Relaxed surfaces of V5C2 (P-1)

Miller indices refer to the conventional cell with roughly a = 5.0 Å, b = 7.2 Å, c = 4.5 Å, alpha = 88.8°, beta = 88.5°, gamma = 105.9°. A slab's termination, or an adsorbate's site, needn't be the most stable one. Unless it was free, the lattice is the bulk crystal's, which may come from another functional.

A (1-11) slab (12 C and 30 V atoms), relaxed in RPBE:
42
Lattice="6.7604 0 0 2.0235 7.2568 0 0 0 24.3872" pbc="T T F"
V 2.346 2.157 7.859
V 5.19 6.849 8.034
C 2.315 4.144 8.061
V 7.043 4.061 8.229
C 5.6 2.747 8.509
V 6.855 1.268 8.553
V 4.225 4.134 8.698
C 7.436 7.075 8.821
V 4.251 1.431 9.248
V 2.213 5.807 9.177
C 4.208 5.969 9.52
V 6.247 5.771 9.915
V 1.967 3.267 10.009
V 1.958 0.541 10.364
V 6.177 3.018 10.678
V 6.075 0.408 10.921
V 3.954 4.965 11.293
C 5.942 4.801 11.652
V 3.846 2.146 11.779
V 7.954 5.048 11.913
C 2.587 3.634 11.994
C 2.439 0.828 12.393
V 5.856 6.672 12.474
V 1.18 2.317 12.609
C 7.868 6.918 12.735
V 3.096 6.754 13.095
V 5.711 4.055 13.466
V 5.61 1.444 13.71
V 3.068 3.921 14.023
V 3.059 1.195 14.378
V 7.564 5.948 14.473
C 2.842 5.751 14.867
V 7.536 3.031 15.139
V 4.837 5.912 15.21
C 6.374 4.644 15.566
V 0.801 0.328 15.69
V 4.932 3.195 15.835
C 6.187 1.715 15.878
V 4.744 0.401 16.159
C 2.712 0.319 16.326
V 1.86 4.87 16.353
V 2.68 2.305 16.528

A (1-11) slab with H added as an adsorbate (12 C, 1 H and 30 V atoms), relaxed in RPBE with the first 21 atoms held:
43
Lattice="6.7604 0 0 2.0235 7.2568 0 0 0 24.3872" pbc="T T F"
V 2.346 2.157 6.609
C 2.315 4.144 6.811
V 5.19 6.849 6.784
V 7.043 4.061 6.979
V 6.855 1.268 7.303
C 5.6 2.747 7.259
V 4.225 4.134 7.448
C 7.436 7.075 7.571
V 2.213 5.807 7.927
V 4.251 1.431 7.998
C 4.208 5.969 8.27
V 6.247 5.771 8.665
V 1.967 3.267 8.759
V 1.958 0.541 9.114
V 6.177 3.018 9.428
V 6.075 0.408 9.671
V 3.954 4.965 10.043
C 5.942 4.801 10.402
V 3.846 2.146 10.529
C 2.587 3.634 10.744
V 7.954 5.048 10.663
C 2.441 0.827 11.143
V 5.859 6.673 11.222
V 1.179 2.314 11.358
C 7.872 6.921 11.487
V 3.1 6.75 11.846
V 5.719 4.063 12.224
V 5.609 1.454 12.464
V 3.083 3.917 12.747
V 3.063 1.197 13.123
V 7.578 5.95 13.215
C 2.841 5.741 13.624
V 7.52 3.041 13.897
V 4.838 5.918 13.945
C 6.396 4.679 14.346
V 0.805 0.344 14.415
C 6.175 1.725 14.63
V 4.924 3.223 14.654
V 4.749 0.385 14.908
C 2.712 0.316 15.064
V 1.913 4.776 15.119
V 2.683 2.296 15.284
H 3.485 3.874 15.918

A (1-11) slab with H added as an adsorbate (12 C, 1 H and 30 V atoms), relaxed in RPBE with the first 21 atoms held:
43
Lattice="6.7604 0 0 2.0235 7.2568 0 0 0 24.3872" pbc="T T F"
V 2.346 2.157 6.609
C 2.315 4.144 6.811
V 5.19 6.849 6.784
V 7.043 4.061 6.979
V 6.855 1.268 7.303
C 5.6 2.747 7.259
V 4.225 4.134 7.448
C 7.436 7.075 7.571
V 2.213 5.807 7.927
V 4.251 1.431 7.998
C 4.208 5.969 8.27
V 6.247 5.771 8.665
V 1.967 3.267 8.759
V 1.958 0.541 9.114
V 6.177 3.018 9.428
V 6.075 0.408 9.671
V 3.954 4.965 10.043
C 5.942 4.801 10.402
V 3.846 2.146 10.529
C 2.587 3.634 10.744
V 7.954 5.048 10.663
C 2.442 0.826 11.141
V 5.859 6.673 11.224
V 1.178 2.312 11.355
C 7.867 6.922 11.487
V 3.095 6.753 11.84
V 5.711 4.057 12.211
V 5.601 1.454 12.468
V 3.065 3.921 12.767
V 3.048 1.207 13.116
V 7.55 5.965 13.221
C 2.825 5.764 13.611
V 7.526 3.051 13.879
V 4.828 5.917 13.953
C 6.375 4.657 14.303
V 0.814 0.358 14.408
C 6.188 1.736 14.622
V 4.915 3.208 14.58
V 4.741 0.431 14.916
C 2.722 0.342 15.055
V 1.983 4.827 15.147
V 2.651 2.314 15.377
H 2.278 3.667 16.534

A (1-11) slab with H added as an adsorbate (12 C, 1 H and 30 V atoms), relaxed in RPBE with the first 21 atoms held:
43
Lattice="6.7604 0 0 2.0235 7.2568 0 0 0 24.3872" pbc="T T F"
V 2.346 2.157 6.609
C 2.315 4.144 6.811
V 5.19 6.849 6.784
V 7.043 4.061 6.979
V 6.855 1.268 7.303
C 5.6 2.747 7.259
V 4.225 4.134 7.448
C 7.436 7.075 7.571
V 2.213 5.807 7.927
V 4.251 1.431 7.998
C 4.208 5.969 8.27
V 6.247 5.771 8.665
V 1.967 3.267 8.759
V 1.958 0.541 9.114
V 6.177 3.018 9.428
V 6.075 0.408 9.671
V 3.954 4.965 10.043
C 5.942 4.801 10.402
V 3.846 2.146 10.529
C 2.587 3.634 10.744
V 7.954 5.048 10.663
C 2.452 0.833 11.146
V 5.866 6.671 11.227
V 1.183 2.317 11.378
C 7.861 6.915 11.508
V 3.101 6.76 11.815
V 5.69 4.045 12.189
V 5.615 1.454 12.48
V 3.099 3.929 12.747
V 3.066 1.246 13.12
V 7.573 5.96 13.268
C 2.841 5.799 13.542
V 7.542 3.089 13.901
V 4.837 5.943 13.945
C 6.334 4.663 14.228
V 0.812 0.386 14.409
C 6.205 1.791 14.651
V 4.933 3.286 14.679
V 4.772 0.466 14.941
C 2.731 0.36 15.061
V 2.539 4.846 15.186
V 2.677 2.328 15.313
H 3.661 3.671 16.139
